Relaxed structures from a DFT study of Al on Zr's site in a stack of amorphous ZrO2 between TiN(001) electrodes with 5.2 more O per nm²

They can include metastable forms and reference structures, such as a clean host or a free molecule. Learned potentials proposed many of the starting structures, and made any amorphous part.

A periodic cell (AlN65O116Ti65Zr51), relaxed in HSE06:
298
Lattice="10.79 0 0 0 10.79 0 -0.3467 -0.4592 28.3002" pbc="T T T"
Ti 5.813 1.709 0.005
Ti 5.015 5.882 0.03
Ti 6.681 8.295 0.035
N 10.383 0.413 0.116
N 7.919 2.084 0.127
N 1.289 2.94 0.148
N 2.916 5.472 0.132
N 0.446 7.173 0.144
Ti 2.463 7.513 0.089
N 6.238 10.401 0.128
N 3.75 1.278 0.24
N 5.441 3.762 0.166
N 9.602 4.566 0.174
N 7.088 6.251 0.159
N 8.735 8.73 0.162
Ti 4.177 9.908 0.184
N 4.571 7.904 0.265
N 2.123 9.532 0.28
N 10 2.491 2.144
N 3.338 3.355 2.148
N 8.329 0.014 2.172
Ti 10.451 0.374 2.166
N 1.673 0.847 2.175
Ti 3.692 1.283 2.241
N 5.84 1.685 2.165
Ti 7.969 2.128 2.214
Ti 1.248 2.857 2.228
Ti 5.455 3.754 2.238
N 7.515 4.156 2.166
Ti 9.579 4.616 2.2
N 0.858 5.009 2.161
N 5.011 5.82 2.179
Ti 7.15 6.21 2.242
N 9.169 6.665 2.158
Ti 0.381 7.137 2.225
N 2.505 7.485 2.192
N 6.677 8.319 2.183
Ti 8.755 8.717 2.197
N 0.021 9.158 2.238
N 4.181 9.978 2.233
Ti 2.887 5.39 2.259
Ti 4.632 7.885 2.28
Ti 2.074 9.621 2.276
Ti 6.25 10.417 2.26
Ti 8.337 0.026 4.314
N 10.408 0.427 4.296
N 3.768 1.255 4.332
Ti 5.886 1.63 4.288
N 7.914 2.078 4.294
Ti 9.96 2.476 4.297
N 1.275 2.923 4.308
Ti 3.368 3.381 4.309
N 5.428 3.746 4.303
Ti 7.488 4.12 4.316
N 9.578 4.566 4.3
Ti 0.893 5.006 4.317
N 2.932 5.405 4.32
Ti 4.958 5.853 4.3
N 7.085 6.235 4.311
Ti 9.19 6.651 4.297
N 0.439 7.067 4.326
Ti 2.498 7.442 4.33
Ti 6.691 8.348 4.288
N 8.749 8.722 4.322
Ti 4.198 9.934 4.3
N 6.262 10.375 4.333
Ti 1.668 0.846 4.375
N 4.597 7.899 4.354
Ti 0.007 9.138 4.37
N 2.098 9.549 4.366
N 8.327 0.004 6.419
Ti 10.432 0.393 6.42
Ti 3.757 1.224 6.428
N 5.849 1.671 6.43
Ti 7.952 2.092 6.364
N 9.997 2.482 6.422
Ti 1.267 2.859 6.379
Ti 5.419 3.711 6.358
N 7.506 4.126 6.438
Ti 9.577 4.604 6.412
Ti 2.915 5.397 6.382
N 5.003 5.8 6.419
Ti 7.133 6.199 6.397
Ti 0.361 7.065 6.42
Ti 4.671 7.904 6.445
Ti 8.675 8.652 6.423
Ti 2.188 9.593 6.439
Ti 6.19 10.396 6.419
N 1.692 0.824 6.495
N 3.339 3.328 6.458
N 0.859 4.979 6.458
N 9.153 6.637 6.454
N 2.517 7.473 6.47
N 6.671 8.295 6.462
N 0.024 9.129 6.481
N 4.197 9.954 6.457
N 10.373 0.421 8.427
N 5.411 3.722 8.436
N 9.581 4.534 8.418
N 7.087 6.118 8.416
N 4.617 7.86 8.426
N 6.254 10.43 8.436
N 3.797 1.258 8.473
N 7.935 2.051 8.452
N 1.266 2.888 8.55
N 2.92 5.408 8.459
N 0.404 7.038 8.51
N 8.736 8.723 8.457
Ti 1.718 0.831 8.629
Ti 7.518 4.069 8.604
Ti -0.058 9.109 8.603
N 2.137 9.548 8.602
Ti 8.299 0.059 8.698
Ti 3.366 3.328 8.688
Ti 0.866 4.997 8.713
Ti 4.991 5.744 8.693
Ti 2.535 7.451 8.678
Ti 5.786 1.724 8.765
Ti 9.999 2.484 8.822
Ti 9.072 6.588 9.015
Ti 6.748 8.193 8.999
Ti 4.47 9.854 9.104
O 7.658 3.884 10.434
O 4.982 5.794 10.443
O 7.71 7.401 10.363
O 5.738 8.955 10.388
O -0.002 9.244 10.441
O 8.177 0.049 10.491
O 1.545 0.81 10.456
O 3.278 3.206 10.543
O 0.996 4.819 10.539
O 2.652 7.66 10.508
O 5.867 1.896 10.568
O 10.088 2.498 10.611
O 9.446 5.915 10.645
O 3.903 10.383 10.811
Zr 2.005 9.613 11.061
Zr 1.363 2.83 11.293
Zr 7.402 5.558 11.586
Zr 7.83 1.95 11.751
Zr 9.257 9.463 11.939
Zr 3.892 6.58 12.088
Zr 4.606 2.666 12.221
Zr -0.063 5.709 12.231
Zr 5.568 9.743 12.313
O 6.315 3.862 12.516
O 10.22 7.688 12.509
O 7.464 8.87 12.517
O 9.248 0.556 12.586
O 2.612 1.857 12.674
O 5.905 6.397 12.674
O 3.96 8.509 12.719
O 6.308 0.861 12.789
O 1.146 9.884 12.831
O 3.75 4.557 12.925
O 1.876 6.591 12.863
O 0.936 4.007 12.957
O 8.864 5.118 12.974
O 8.402 2.574 13.588
O 4.145 -0.087 13.894
Zr 2.175 0.525 14.186
O 4.84 2.629 14.21
Zr 0.523 8.213 14.193
O 9.394 9.302 14.211
Zr 5.49 4.897 14.286
O 3.996 6.511 14.308
Zr 2.154 5.145 14.395
O 5.964 9.073 14.379
O 0.247 6.126 14.525
Zr 9.183 0.873 14.602
Zr 7.638 8.076 14.618
O 0.365 1.311 14.661
O 7.272 6.1 14.762
Zr 8.527 4.237 14.95
Zr 4.044 8.583 14.962
O 2.161 9.294 15.028
Zr 5.502 0.933 15.115
O 7.419 0.692 15.742
O 6.768 3.811 15.703
O 2.523 1.436 15.964
O 9.345 2.582 15.97
O 1.049 4.106 15.961
O 4.391 4.684 16.044
O 0.075 8.086 16.137
O 2.278 6.403 16.164
O 4.71 10.092 16.383
O 9.77 0.013 16.504
O 9.231 5.439 16.523
Zr 0.554 2.256 16.598
O 7.467 8.174 16.63
O 4.71 7.536 16.687
O 4.983 1.851 16.815
Zr 0.376 6.076 16.84
Al 3.784 6.071 16.996
Zr 5.49 3.671 17.582
Zr 8.415 0.981 17.693
Zr 0.052 9.431 17.681
O 1.122 0.454 17.808
Zr 3.28 1.154 17.917
Zr 8.124 6.523 17.913
Zr 5.673 9.039 17.87
O 10.036 7.424 18.286
O 9.963 2.219 18.408
O 1.866 2.724 18.39
O 6.745 5.116 18.409
O 3.957 5.065 18.451
O 7.02 -0.251 18.581
O 7.154 2.486 18.578
O 1.159 5.551 18.657
O 1.694 8.86 18.694
O 4.445 -0.276 18.95
O 4.377 2.54 19.066
O 9.625 10.42 19.074
O 7.15 7.875 19.211
O 4.523 7.979 19.241
O 9.146 5.377 19.345
Zr 0.395 1.236 19.694
Zr 2.71 4.039 19.73
O 2.369 0.576 19.945
Zr 7.972 3.851 19.999
Zr 5.939 1.015 20.131
Zr 0.026 6.569 20.08
Zr 3.038 9.217 20.069
Zr 5.751 7.032 20.633
Zr 8.145 9.439 20.556
O 7.909 0.757 20.849
O 9.937 8.322 20.798
O 1.155 2.719 21.008
O 6.362 2.88 21.014
O 6.086 9.806 20.977
O 1.602 7.8 21.104
O 1.609 5.227 21.192
O 7.05 5.297 21.206
O 9.338 3.051 21.325
O 4.387 5.569 21.295
O 3.555 3.217 21.461
O 0.15 0.327 21.587
O 9.927 5.7 21.735
O 4.692 0.875 21.806
O 7.257 7.769 21.775
O 4.279 7.99 21.795
Zr 2.677 1.382 21.887
O 2.785 10.014 22.011
Zr 5.35 3.993 22.312
Zr 0.17 4.104 22.379
Zr 2.743 6.476 22.411
Zr 0.41 9.067 22.358
Zr 9.004 1.223 22.543
O 8.864 9.852 22.495
Zr 4.926 9.759 22.705
Zr 8.146 6.275 22.805
O 7.747 2.368 23.648
O 9.918 7.743 23.597
O 1.836 7.874 23.638
O 10.396 2.571 23.713
O 6.501 5.255 23.663
O 2.13 1.866 23.801
O 4.735 2.984 23.934
O 1.332 5.279 23.867
O 3.863 5.79 24.016
O 6.576 9.991 24.021
O 9.405 5.006 24.099
O 1.048 10.172 24.052
O 3.964 -0.117 24.444
O 7.49 7.428 24.408
O 9.453 0.322 24.455
O 4.589 8.335 24.456
Zr 8.544 9.246 24.5
Zr 5.614 6.627 24.94
Zr 0.474 1.11 24.951
Zr 8.663 3.324 25.017
Zr 3.786 1.85 25.135
Zr 2.431 9.11 25.098
Zr -0.275 6.474 25.237
Zr 2.658 5.225 25.608
Zr 5.608 9.87 25.823
O 9.97 8.309 26.068
O 2.022 1.17 26.31
O 9.845 2.18 26.348
O 1.973 7.129 26.255
O 5.286 1.081 26.442
O 3.139 3.397 26.377
O 7.239 3.674 26.394
O 0.66 4.817 26.366
O 7.725 10.113 26.369
O 4.577 5.652 26.46
O 8.99 5.959 26.46
O 6.118 7.934 26.53
O 0.851 9.982 26.562
O 3.731 9.459 26.66
Ti -0.233 8.849 27.763
Ti 1.468 0.384 27.955
Ti 7.142 3.69 28.141
Ti 7.939 -0.453 28.155
Ti 9.681 2.075 28.196
Ti 0.524 4.543 28.187
Ti 8.834 6.222 28.19
Ti 2.969 2.956 28.272

A periodic cell (AlN65O116Ti65Zr51), relaxed in HSE06:
298
Lattice="10.79 0 0 0 10.79 0 -0.3467 -0.4592 28.3002" pbc="T T T"
Ti 5.806 1.702 0.019
Ti 5.006 5.884 0.031
Ti 6.67 8.298 0.035
N 10.375 0.411 0.118
N 7.91 2.082 0.128
N 1.277 2.939 0.146
N 2.906 5.471 0.127
N 0.433 7.174 0.133
Ti 2.452 7.507 0.108
N 6.228 10.395 0.126
N 3.74 1.272 0.24
N 5.433 3.759 0.161
N 9.592 4.563 0.17
N 7.077 6.248 0.151
N 8.727 8.729 0.161
Ti 4.166 9.906 0.184
N 4.562 7.901 0.259
N 2.109 9.535 0.278
N 9.989 2.491 2.144
N 3.326 3.353 2.144
N 8.318 0.014 2.174
Ti 10.438 0.374 2.175
N 1.661 0.847 2.174
Ti 3.681 1.282 2.241
N 5.831 1.683 2.165
Ti 7.958 2.128 2.218
Ti 1.238 2.856 2.229
Ti 5.445 3.756 2.234
N 7.505 4.156 2.161
Ti 9.567 4.614 2.199
N 0.846 5.009 2.154
N 5 5.82 2.17
Ti 7.138 6.209 2.234
N 9.157 6.665 2.151
Ti 0.367 7.138 2.227
N 2.492 7.486 2.186
N 6.666 8.319 2.18
Ti 8.743 8.717 2.201
N 0.009 9.159 2.237
N 4.17 9.977 2.233
Ti 2.875 5.388 2.253
Ti 4.624 7.885 2.277
Ti 2.063 9.624 2.279
Ti 6.24 10.415 2.262
Ti 8.326 0.031 4.322
N 10.396 0.428 4.305
N 3.757 1.256 4.335
Ti 5.877 1.632 4.289
N 7.903 2.082 4.303
Ti 9.946 2.478 4.303
N 1.262 2.922 4.31
Ti 3.357 3.38 4.302
N 5.417 3.747 4.302
Ti 7.477 4.122 4.309
N 9.565 4.568 4.305
Ti 0.878 5.005 4.311
N 2.918 5.405 4.316
Ti 4.943 5.854 4.291
N 7.073 6.235 4.305
Ti 9.178 6.649 4.29
N 0.425 7.069 4.325
Ti 2.487 7.444 4.325
Ti 6.68 8.349 4.287
N 8.738 8.724 4.331
Ti 4.188 9.937 4.301
N 6.252 10.377 4.339
Ti 1.655 0.846 4.375
N 4.585 7.901 4.353
Ti -0.006 9.14 4.373
N 2.086 9.551 4.369
N 8.317 0.009 6.435
Ti 10.418 0.385 6.431
Ti 3.744 1.229 6.436
N 5.841 1.679 6.433
Ti 7.942 2.108 6.377
N 9.983 2.488 6.433
Ti 1.25 2.854 6.381
Ti 5.41 3.715 6.357
N 7.494 4.132 6.438
Ti 9.559 4.615 6.419
Ti 2.89 5.394 6.379
N 4.982 5.803 6.401
Ti 7.119 6.203 6.398
N 9.139 6.64 6.442
Ti 0.345 7.071 6.417
Ti 4.662 7.908 6.446
Ti 8.666 8.648 6.439
Ti 2.172 9.601 6.441
Ti 6.187 10.406 6.428
N 1.678 0.826 6.501
N 3.324 3.329 6.453
N 0.84 4.979 6.452
N 2.5 7.475 6.463
N 6.66 8.3 6.458
N 0.009 9.13 6.496
N 4.19 9.957 6.464
N 10.369 0.415 8.449
N 5.395 3.727 8.432
N 9.57 4.562 8.445
N 2.877 5.403 8.42
N 7.049 6.12 8.385
N 4.601 7.863 8.419
N 6.255 10.464 8.445
N 3.791 1.276 8.47
N 7.925 2.074 8.486
N 1.256 2.887 8.55
N 0.4 7.036 8.512
N 8.722 8.707 8.495
Ti -0.064 9.104 8.643
N 2.128 9.547 8.602
Ti 8.295 0.069 8.721
Ti 1.692 0.816 8.664
Ti 3.341 3.312 8.684
Ti 7.493 4.107 8.663
Ti 0.872 4.997 8.731
Ti 4.948 5.744 8.68
Ti 2.496 7.464 8.658
Ti 5.79 1.751 8.777
Ti 9.992 2.503 8.839
Ti 6.761 8.131 9.016
Ti 9.102 6.554 9.08
Ti 4.489 9.857 9.073
O 4.737 5.76 10.38
O 7.642 7.267 10.376
O 5.755 8.929 10.377
O 8.217 0.071 10.518
O 1.551 0.796 10.483
O 3.266 3.196 10.543
O 7.661 4.053 10.463
O 2.585 7.644 10.5
O 0.041 9.204 10.487
O 5.904 1.966 10.589
O 10.08 2.524 10.623
O 1.034 4.807 10.566
O 9.571 6.039 10.719
O 3.948 10.413 10.765
Zr 2.093 9.594 11.123
Zr 1.379 2.83 11.343
Zr 7.855 1.926 11.753
Zr 7.521 5.631 11.799
Zr 9.374 9.535 11.996
Zr 3.835 6.632 12.054
Zr 4.618 2.738 12.202
Zr 0.077 5.695 12.3
Zr 5.593 9.701 12.293
O 6.344 3.971 12.543
O 5.811 6.497 12.489
O 7.557 8.893 12.479
O 9.351 0.655 12.576
O 3.822 8.613 12.625
O 6.37 0.779 12.75
O 2.679 1.837 12.681
O 10.145 7.669 12.686
O 3.765 4.599 12.928
O 1.123 9.89 12.855
O 1.071 4.007 13.004
O 9.113 4.882 12.954
O 1.891 6.675 12.982
O 8.251 2.512 13.659
O 4.175 -0.085 13.956
Zr 2.196 0.545 14.218
O 4.937 2.607 14.152
Zr 5.461 4.986 14.225
Zr 0.602 8.188 14.222
O 9.39 9.453 14.234
O 7.439 6.138 14.262
O 4.076 6.604 14.29
O 5.956 8.939 14.278
Zr 7.726 8.123 14.534
Zr 9.216 0.895 14.612
Zr 2.333 5.167 14.601
O 0.302 6.103 14.613
O 0.397 1.379 14.668
Zr 8.548 4.236 14.879
Zr 4.048 8.593 15
Zr 5.542 0.954 15.114
O 2.174 9.354 15.077
O 6.707 4.11 15.718
O 7.453 0.705 15.784
O 4.134 4.54 15.786
O 9.375 2.67 15.938
O 2.518 1.454 16.018
O 1.069 4.169 16.117
O 0.005 8.144 16.123
O 2.266 6.567 16.174
O 4.88 10.079 16.348
O 9.145 5.536 16.416
O 9.825 0.09 16.52
Zr 0.543 2.281 16.634
O 7.368 8.012 16.552
O 4.978 1.91 16.808
Zr 0.325 6.139 16.771
O 4.487 7.603 16.794
Zr 5.308 3.847 17.356
Zr 8.386 0.956 17.726
Al 3.246 6.6 17.736
Zr 0.035 9.487 17.688
O 1.118 0.513 17.872
Zr 8.095 6.486 17.893
Zr 5.609 8.984 17.879
Zr 3.254 1.197 17.964
O 9.967 7.461 18.275
O 9.958 2.228 18.403
O 6.748 5.045 18.407
O 3.929 5.062 18.396
O 1.865 2.771 18.495
O 1.506 6.107 18.545
O 7.195 2.392 18.648
O 1.707 8.902 18.646
O 7.009 10.484 18.595
O 4.389 10.445 18.912
O 4.388 2.547 19.091
O 9.593 10.412 19.08
O 9.277 5.287 19.22
O 4.265 7.757 19.198
O 7.022 7.814 19.168
Zr 0.394 1.321 19.747
Zr 7.98 3.82 19.934
Zr 2.889 3.968 19.865
O 2.366 0.574 19.992
Zr 0.035 6.621 20.032
Zr 5.944 1.015 20.11
Zr 2.992 9.222 20.086
Zr 5.723 6.945 20.622
Zr 8.087 9.404 20.559
O 9.904 8.277 20.785
O 7.843 0.672 20.91
O 6.004 9.717 20.896
O 6.408 2.852 21.035
O 1.236 2.708 21.09
O 1.609 5.222 21.111
O 1.576 7.82 21.095
O 9.394 2.95 21.235
O 7.08 5.293 21.168
O 4.368 5.45 21.223
O 0.139 0.309 21.592
O 3.626 3.133 21.553
O 9.923 5.671 21.68
O 7.233 7.747 21.745
O 4.728 0.829 21.81
O 4.293 7.899 21.808
Zr 2.705 1.311 21.951
O 2.823 9.971 22.034
Zr 5.417 3.935 22.364
Zr 0.178 4.096 22.361
Zr 2.725 6.446 22.401
Zr 0.36 9.044 22.38
Zr 9.005 1.199 22.538
O 8.882 9.805 22.494
Zr 4.941 9.707 22.7
Zr 8.172 6.275 22.785
O 7.757 2.4 23.615
O 6.522 5.253 23.641
O 9.916 7.716 23.594
O 1.828 7.849 23.614
O 10.4 2.564 23.699
O 2.135 1.848 23.831
O 1.365 5.233 23.806
O 4.777 2.951 23.978
O 3.878 5.771 23.983
O 6.577 9.973 24.011
O 1.04 10.153 24.046
O 9.42 5.006 24.081
O 3.967 -0.13 24.432
O 9.441 0.317 24.442
O 7.489 7.423 24.384
O 4.582 8.318 24.451
Zr 8.538 9.234 24.522
Zr 5.615 6.619 24.934
Zr 0.468 1.102 24.958
Zr 8.673 3.328 25.009
Zr 2.422 9.083 25.093
Zr 3.787 1.83 25.169
Zr -0.287 6.471 25.276
Zr 2.66 5.213 25.589
Zr 5.599 9.863 25.822
O 9.947 8.309 26.062
O 1.948 7.122 26.216
O 2.012 1.159 26.317
O 9.844 2.173 26.339
O 0.658 4.814 26.347
O 5.284 1.063 26.448
O 3.126 3.395 26.374
O 7.242 3.665 26.382
O 4.563 5.653 26.443
O 7.716 10.111 26.366
O 8.972 5.946 26.456
O 6.117 7.927 26.519
O 0.834 9.974 26.557
O 3.719 9.449 26.652
Ti -0.244 8.849 27.774
Ti 1.453 0.373 27.96
Ti 7.134 3.684 28.134
Ti 7.931 -0.455 28.16
Ti 9.674 2.075 28.197
Ti 0.514 4.542 28.186
Ti 8.823 6.222 28.199
Ti 2.954 2.958 28.285
